Relaxed structures: amorphous Al69B31 oxynitride with 34% N

A learned potential made each cell by melting and quenching, and DFT then relaxed it at 0 K.

A cell of the glass, with its volume free (Al30B13N19O36), relaxed in r2SCAN+rVV10:
98
Lattice="10.2337 0 0 0 10.2337 0 0 0 10.2337" pbc="T T T"
Al 8.294 2.886 0.074
Al 4.212 6.137 0.162
Al 0.828 10.108 0.281
Al 3.337 1.735 0.431
B 6.205 7.973 0.401
B 5.469 3.473 0.495
O 4.79 7.749 0.49
O 4.201 0.242 0.675
O 4.622 4.528 0.778
Al 1.318 7.015 0.859
O 9.067 8.058 0.944
O 6.763 3.592 0.957
N 10.148 5.805 0.963
Al 8.417 6.328 0.97
N 6.593 9.27 1.038
O 2.794 6.025 1.22
N 1.896 8.778 1.233
Al 0.327 4.122 1.443
Al 3.757 8.954 1.424
N 9.404 2.747 1.459
N 10.04 0.274 1.808
O 3.345 2.622 2.006
Al 3.181 4.469 2.116
B 9.899 1.668 2.262
B 6.865 4.294 2.273
O 7.401 5.602 2.267
Al 8.832 9.17 2.316
B 6.177 8.869 2.432
O 1.514 4.206 2.701
N 4.861 8.777 2.923
Al 1.217 9.333 2.951
O 7.341 8.401 3.144
N 6.257 3.696 3.319
O 2.591 0.105 3.59
Al 3.179 1.786 3.553
N 0.121 2.042 3.598
O 3.904 5.229 3.571
O 1.747 7.622 3.791
O 9.903 8.886 3.774
Al 7.501 6.7 3.865
O 4.801 1.251 4.093
Al 4.225 9.774 4.249
O 9.101 6.352 4.281
Al 1.045 3.552 4.361
Al 2.745 6.309 4.35
Al 6.243 2.294 4.501
Al 5.427 4.851 4.465
B 9.377 2.186 4.592
N 8.005 1.702 4.727
Al 0.14 7.412 4.695
O 6.168 6.335 4.838
O 2.657 2.823 4.866
O 1.501 5.186 4.991
O 9.961 3.054 5.597
N 5.456 3.532 5.827
B 7.679 1.253 6.032
O 3.298 6.708 5.965
O 4.205 9.437 5.965
O 6.371 0.872 6.227
Al 3.695 3.075 6.31
N 0.478 7.251 6.548
Al 1.714 5.613 6.679
Al 4.144 7.904 6.917
Al 4.842 0.53 7.005
B 6.236 4.067 6.953
O 8.558 1.426 7.079
O 7.628 4.053 7.121
Al 9.289 3.341 7.207
O 3.186 4.516 7.25
O 3.696 1.715 7.319
B 9.803 6.305 7.274
N 0.131 4.924 7.462
O 5.837 8.011 7.455
B 4.235 5.206 7.939
N 5.626 4.858 8.002
Al 0.848 8.361 8.011
O 2.726 8.421 8.012
B 6.327 9.065 8.094
N 8.849 6.716 8.25
O 7.634 9.33 8.402
Al 8.774 0.619 8.627
Al 7.315 5.635 8.615
N 3.81 6.379 8.643
O 5.437 10.075 8.56
B 2.616 7.165 8.693
O 9.81 2.323 8.876
N 10.065 9.523 9.009
N 1.332 6.9 9.192
Al 0.024 5.34 9.315
Al 8.631 8.189 9.366
B 0.826 2.504 9.611
O 8.43 4.547 9.631
O 7.523 1.36 9.776
O 1.064 3.853 9.949
N 1.679 1.466 10.015
O 5.025 2.343 10.129
N 7.016 6.963 10.055
Al 5.908 0.536 10.214

A cell of the glass, with its volume free (Al29B13N18O36), relaxed in r2SCAN+rVV10:
96
Lattice="9.9434 0 0 0 9.9434 0 0 0 9.9434" pbc="T T T"
Al 5.062 5.334 0.165
Al 8.101 8.303 0.303
O 2.719 2.602 0.455
Al 6.664 3.321 0.53
O 9.006 6.878 0.611
O 9.536 2.052 0.659
Al 9.463 3.85 0.698
Al 2.208 4.368 0.794
O 6.89 1.555 0.901
O 5.227 7.058 0.921
N 1.892 9.527 1.262
O 5.711 4.409 1.535
Al 3.018 1.174 1.575
O 2.413 7.093 1.779
O 8.111 3.605 1.884
O 7.299 8.713 1.878
Al 8.309 1.681 2.008
O 0.76 4.243 2.012
B 1.951 8.288 2.192
N 4.568 1.748 2.348
O 3.303 4.612 2.271
O 4.669 9.316 2.365
Al 5.597 7.837 2.471
N 9.05 0.195 2.678
B 8.417 8.896 2.737
Al 0.857 0.126 2.808
Al 4.603 3.508 2.819
B 5.103 0.565 2.914
O 1.921 1.525 3.101
O 6.817 6.647 3.094
Al 2.977 6.15 3.172
B 0.932 4.413 3.344
N 8.921 7.759 3.493
Al 7.623 3.93 3.554
B 8.113 6.606 3.618
N 1.382 8.47 3.556
O 7.791 2.187 3.771
O 5.89 4.052 3.968
N 4.452 6.836 4.029
N 6 0.45 4.078
N 1.55 5.476 4.11
B 0.259 7.818 4.211
B 2.344 1.996 4.342
O 0.523 3.522 4.374
N 8.304 5.397 4.381
Al 5.949 5.766 4.365
B 7.017 1.324 4.493
O 3.363 2.927 4.494
B 1.04 4.645 5.156
O 1.974 1.412 5.517
N 0.009 7.445 5.681
Al 5.76 0.06 5.854
O 7.189 1.269 5.884
Al 4.467 7.052 5.878
Al 8.885 5.659 6.109
Al 3.804 2.629 6.217
N 6.029 6.008 6.215
B 9.046 8.565 6.166
O 9.629 9.767 6.294
O 7.702 8.384 6.423
O 5.077 3.746 6.512
N 0.743 4.919 6.521
O 4.438 1.008 6.608
B 6.119 4.57 6.594
O 4.974 8.602 6.631
Al 0.982 0.825 6.81
Al 1.312 6.76 6.789
O 3.081 6.653 6.866
N 7.492 4.032 6.984
Al 8.047 2.257 7.072
Al 6.854 7.245 7.564
N 9.889 2.136 7.654
O 2.793 2.986 7.692
Al 1.067 3.631 7.885
N 8.434 6.101 7.923
Al 3.903 9.692 7.896
O 2.075 0.001 8.04
B 7.929 4.763 8.177
O 7.514 1.29 8.459
N 1.281 7.323 8.606
O 5.605 6.44 8.728
Al 3.05 6.782 8.708
Al 9.182 1.206 9.124
Al 3.907 2.602 9.071
O 4.02 8.239 9.06
O 4.584 0.911 9.153
Al 9.878 6.233 9.225
N 6.56 8.606 9.202
O 5.337 3.577 9.272
O 7.963 4.142 9.441
Al 6.294 0.51 9.505
N 0.746 4.553 9.463
B 5.388 7.692 9.548
Al 1.26 8.995 9.453
O 9.425 9.437 9.502
O 3.338 5.336 9.659

A cell of the glass, with its volume free (Al29B14N19O36), relaxed in r2SCAN+rVV10:
98
Lattice="10.1553 0 0 0 10.1553 0 0 0 10.1553" pbc="T T T"
O 2.596 2.074 0.148
O 1.836 7.229 0.195
O 0.705 3.865 0.255
O 8.758 2.531 0.353
Al 3.789 3.305 0.47
Al 1.962 0.47 0.647
B 8.259 6.413 0.648
N 7.155 7.346 0.592
Al 9.516 1.045 0.943
Al 5.503 6.784 0.946
O 4.399 8.143 1.043
O 2.84 4.577 1.194
B 1.541 4.32 1.253
N 8.377 9.833 1.324
O 4.715 0.999 1.437
Al 9.326 3.915 1.476
N 8.361 5.434 1.706
O 4.936 3.237 1.866
Al 1.648 7.753 1.92
Al 4.322 9.573 1.96
O 0.794 0.99 2.059
B 5.439 1.941 2.088
O 0.006 8.195 2.054
O 2.533 9.42 2.082
B 9.068 8.931 2.335
O 0.817 4.465 2.445
O 5.467 5.912 2.476
Al 7.195 10.151 2.724
N 6.606 1.727 2.876
Al 7.208 5.808 3.035
N 8.871 2.83 3.092
O 5.597 9.346 3.146
B 7.417 2.862 3.198
Al 4.953 4.413 3.265
O 2.266 6.691 3.303
O 6.806 4.052 3.504
Al 1.574 0.605 3.65
N 8.38 9.023 3.611
O 3.173 1.338 3.916
Al 1.717 4.907 3.894
B 9.758 2.322 3.959
N 3.287 3.895 4.218
N 7.11 7.109 4.541
B 8.414 7.89 4.543
O 1.638 9.185 4.521
B 3.578 2.446 4.558
Al 2.801 7.816 4.61
N 0.518 1.79 4.747
Al 5.973 8.672 4.697
O 5.207 4.982 5.015
O 9.436 7.594 5.342
B 4.145 4.177 5.55
O 0.853 4.774 5.501
N 4.538 7.756 5.506
N 4.532 2.576 5.692
Al 5.9 6.37 5.727
O 6.552 9.96 5.8
O 1.902 7.19 5.962
Al 0.632 8.541 5.963
Al 5.771 1.36 6.459
Al 0.563 1.628 6.625
Al 1.987 5.607 6.64
O 3.199 9.37 6.739
N 9.927 10.079 6.687
N 3.521 4.683 6.834
B 3.845 8.19 6.769
Al 8.045 0.084 6.883
O 8.296 5.255 6.866
Al 9.866 4.531 7.007
O 7.417 1.726 7.14
O 6.103 5.924 7.431
Al 3.744 2.816 7.523
N 2.147 1.855 7.621
B 7.25 5.101 7.708
N 9.856 2.868 7.804
O 3.805 7.388 7.904
B 9.695 9.249 7.926
N 4.789 1.13 8.002
O 0.89 5.547 7.988
O 0.52 8.254 8.009
Al 3.127 0.338 8.062
Al 4.522 5.501 8.262
N 8.39 9.326 8.434
Al 8.211 2.603 8.687
N 7.138 4.105 8.698
N 4.616 3.722 9.019
B 5.698 0.891 9.1
Al 1.076 2.448 9.127
B 6.001 3.372 9.114
Al 0.534 6.867 9.136
O 6.398 2.061 9.561
O 2.884 9.587 9.565
O 6.01 9.851 9.611
Al 3.451 7.822 9.696
O 0.5 0.809 9.755
O 4.438 6.224 9.838
O 9.222 6.46 9.824
Al 7.508 8.968 9.977

A cell of the glass, with its volume free (Al30B13N19O36), relaxed in r2SCAN+rVV10:
98
Lattice="10.2073 0 0 0 10.2073 0 0 0 10.2073" pbc="T T T"
O 3.62 9.644 0.109
O 0.642 0.839 0.156
N 6.693 2.517 0.323
B 7.799 3.365 0.326
B 1.951 4.26 0.313
O 1.232 5.398 0.459
Al 2.823 8.044 0.478
Al 7.411 6.362 0.568
O 9.031 3.043 0.993
O 8.998 9.642 0.994
Al 9.259 1.188 1.19
B 6.532 1.663 1.473
N 2.721 3.798 1.467
Al 1.613 0.515 1.616
Al 4.085 2.399 1.626
Al 4.2 5.275 1.59
O 1.73 9.015 1.654
O 5.928 6.118 1.779
O 7.449 7.724 1.824
O 5.376 1.279 1.993
N 3.234 6.938 2.015
O 7.682 1.343 2.187
B 2.055 2.967 2.41
B 6.277 7.294 2.428
Al 8.663 8.806 2.464
O 0.101 0.985 2.625
N 2.686 1.634 2.605
O 8.843 5.386 2.614
Al 9.333 3.772 2.674
O 4.861 3.918 2.656
Al 1.598 7.742 2.944
O 10.021 7.826 2.899
O 0.826 3.245 2.998
O 5.667 7.959 3.408
Al 3.989 7.574 3.626
B 0.219 1.945 3.709
Al 9.67 6.341 3.89
O 8.035 9.718 3.852
Al 7.715 1.247 4.006
N 9.077 2.516 4.157
O 1.244 6.328 4.173
N 2.613 8.829 4.225
Al 2.741 0.562 4.288
Al 4.958 4.522 4.278
O 1.141 1.476 4.67
O 4.434 0.715 4.75
N 4.035 6.092 4.851
O 8.42 7.316 4.88
B 5.146 1.81 5.049
O 9.362 5.041 5.221
N 6.574 1.687 5.407
N 4.582 3.102 5.387
Al 8.279 8.981 5.416
N 6.23 5.244 5.453
Al 2.294 6.148 5.583
B 2.357 8.812 5.701
Al 9.143 3.402 5.814
Al 7.893 5.872 5.772
B 5.152 6.214 5.844
Al 0.684 0.976 6.313
N 9.419 10.119 6.285
N 2.298 10.201 6.28
Al 6.244 3.458 6.554
O 2.207 4.632 6.568
N 2.302 7.701 6.561
Al 3.547 3.493 6.786
O 0.137 2.649 6.882
Al 6.052 0.58 7.04
O 7.952 3.976 7.087
N 5.127 7.015 7.071
N 7.215 9.307 7.071
B 3.152 0.609 7.236
O 7.972 6.57 7.367
B 8.652 9.805 7.437
N 2.815 1.992 7.591
Al 3.671 8.079 7.701
Al 1.073 3.893 7.77
O 4.893 4.275 7.812
Al 6.702 7.674 7.841
O 6.04 2.132 7.88
N 4.239 10.061 7.959
O 0.043 5.236 8.231
Al 8.502 5.294 8.448
O 9.061 9.773 8.696
Al 4.86 5.924 8.85
B 2.872 2.413 9.004
O 3.572 7.141 9.236
Al 5.348 3.069 9.308
N 2.032 3.526 9.281
B 4.02 0.344 9.431
O 6.323 6.901 9.411
Al 0.393 6.425 9.585
O 1.114 8.032 9.655
N 3.936 1.822 9.846
O 8.904 6.661 9.847
O 7.676 4.586 9.887
Al 10.205 9.392 9.911
O 4.751 4.692 10.162

A cell of the glass, with its volume free (Al29B13N18O36), relaxed in r2SCAN+rVV10:
96
Lattice="10.2167 0 0 0 10.2167 0 0 0 10.2167" pbc="T T T"
Al 4.267 5.855 0.02
B 4.346 0.839 0.316
O 7.755 1.472 0.337
O 5.998 6.964 0.288
Al 1.539 0.109 0.503
N 4.528 4.104 0.485
B 6.009 4.074 0.509
Al 1.089 3.001 0.597
O 8.894 6.33 0.623
O 6.839 9.11 0.789
Al 8.526 10.153 0.77
N 3.357 0.341 1.026
Al 2.202 7.321 1.108
Al 9.987 5.241 1.306
O 3.888 6.768 1.533
B 3.835 3.694 1.621
O 0.183 0.19 1.675
O 6.714 3.959 1.667
O 2.501 3.224 1.755
O 10.009 3.326 1.775
O 1.204 6.104 2.026
O 2.213 8.585 2.468
N 8.294 10.143 2.607
B 9.158 3.631 2.839
Al 4.993 7.188 2.838
O 5.064 8.974 2.82
Al 3.517 9.829 2.758
B 9.724 10.029 2.827
O 4.394 3.658 2.903
Al 6.881 8.967 2.888
O 6.854 7.163 3.11
N 9.318 5.048 3.185
Al 6.222 3.488 3.259
O 8.279 2.771 3.395
Al 2.925 2.879 3.631
O 3.354 1.108 3.746
Al 0.871 5.518 3.699
Al 7.628 1.177 3.882
O 5.973 1.849 3.931
Al 7.879 5.936 3.954
Al 1.393 8.491 4.045
O 0.073 9.582 3.971
O 1.713 4.051 4.325
O 4.299 6.544 4.281
N 6.62 4.692 4.57
O 6.932 9.641 4.58
O 2.913 8.938 4.831
N 1.22 6.863 4.958
Al 4.647 1.476 5.072
O 3.674 2.933 5.37
Al 5.235 5.512 5.52
Al 3.073 7.081 5.527
N 8.163 1.12 5.637
B 7.759 9.89 5.655
N 8.606 6.074 5.779
Al 2.482 4.075 6.014
Al 7.73 4.443 6.073
O 3.569 5.413 6.238
O 5.875 7.034 6.309
Al 0.091 6.47 6.445
Al 3.228 9.687 6.413
N 4.737 0.43 6.521
B 8.955 1.756 6.526
O 9.165 3.211 6.599
N 8.156 8.976 6.623
Al 7.592 7.289 6.745
O 1.23 2.442 6.934
B 0.323 3.521 6.962
O 6.258 4.446 7.076
N 0.932 4.789 7.075
N 3.34 7.978 7.21
B 0.94 1.079 7.366
N 1.72 10.166 7.37
O 9.702 1.058 7.52
Al 4.946 7.368 7.768
Al 5.498 0.209 8.096
Al 8.62 9.878 8.078
N 0.4 7.282 8.184
Al 1.901 8.474 8.213
O 7.187 0.741 8.381
B 5.995 4.835 8.375
O 7.525 6.772 8.356
O 4.909 5.752 8.525
Al 1.21 5.655 8.807
O 5.549 8.702 8.908
B 0.08 8.281 9.39
N 6.723 4.415 9.523
N 9.213 9.155 9.582
N 5.336 1.211 9.702
B 6.798 1.275 9.667
O 2.598 6.24 9.73
O 1.198 1.596 9.87
Al 7.524 6.062 9.895
O 0.612 4.514 10.004
N 1.425 8.589 10.043
B 6.163 8.296 10.164

A cell of the glass, with its volume free (Al29B13N18O36), relaxed in r2SCAN+rVV10:
96
Lattice="10.1605 0 0 0 10.1605 0 0 0 10.1605" pbc="T T T"
O 2.421 0.672 0.122
Al 4.618 4.209 0.093
O 6.519 8.479 0.279
O 5.054 0.413 0.482
N 9.005 3.204 0.618
O 0.254 5.75 0.613
N 4.937 5.959 0.582
Al 3.558 9.629 0.817
Al 6.696 6.736 0.856
O 8.504 0.208 1.194
N 4.342 2.686 1.209
B 5.304 1.641 1.335
N 0.945 8.883 1.25
O 2.203 6.402 1.51
Al 6.751 9.872 1.503
B 1.115 5.517 1.695
B 8.709 3.352 1.895
O 6.394 1.454 2.039
Al 3.878 6.138 2.085
O 7.743 6.677 2.195
Al 9.758 9.674 2.286
B 3.603 3.002 2.486
N 3.277 9.131 2.513
B 1.861 9.189 2.483
N 1.118 4.689 2.863
N 3.63 4.385 2.98
O 6.196 9.182 3.011
O 2.912 2.051 3.148
N 8.614 3.447 3.211
B 2.369 4.774 3.631
N 4.695 6.745 3.551
Al 8.351 7.359 3.595
Al 4.608 8.511 3.608
O 8.717 9.169 3.625
N 1.071 9.812 3.556
O 6.441 4.179 3.896
Al 0.071 3.705 4.02
Al 5.033 5.094 4.15
O 10.054 7.141 4.093
B 7.56 3.547 4.214
Al 2.013 1.112 4.349
O 0.468 2.078 4.618
Al 6.807 9.344 4.727
Al 0.112 8.822 4.849
N 2.295 5.251 4.99
N 7.409 7.658 5.139
O 5.05 9.223 5.202
Al 0.723 6.154 5.293
O 7.407 0.684 5.493
N 7.879 2.941 5.531
O 9.901 4.712 5.464
Al 9.238 1.502 5.675
O 2.892 0.717 5.785
O 4.518 4.49 5.775
B 6.843 1.942 5.851
B 3.162 4.717 5.967
B 7.508 6.684 6.014
O 9.812 9.988 6.144
O 0.899 7.672 6.239
O 5.65 2.064 6.454
Al 3.967 9.699 6.498
N 7.672 5.643 6.791
Al 8.922 4.186 6.9
O 9.767 2.409 7.149
Al 4.568 3.254 7.25
O 2.843 4.151 7.188
O 2.946 8.433 7.162
B 1.647 8.182 7.378
Al 9.49 9.408 7.835
O 5.206 9.68 7.94
O 7.935 8.78 7.991
B 0.247 1.957 8.273
O 0.01 4.9 8.253
Al 6.704 5.526 8.304
O 5.541 6.962 8.287
O 3.977 1.964 8.444
O 7.992 3.812 8.469
Al 1.744 4.577 8.578
N 0.85 8.509 8.57
Al 6.394 8.501 8.599
N 5.629 4.011 8.652
Al 5.36 0.978 8.846
O 1.298 2.659 8.787
B 6.832 3.12 8.794
O 2.4 6.248 8.869
N 9.88 0.789 8.978
N 6.906 1.783 9.238
Al 4.046 6.852 9.268
Al 2.798 2.289 9.743
Al 9.135 4.836 9.755
O 7.677 5.923 9.764
Al 1.007 9.888 9.819
O 2.869 4.048 9.906
O 3.296 8.25 9.986
Al 8.524 1.52 10.08
Al 1.537 7.337 10.138
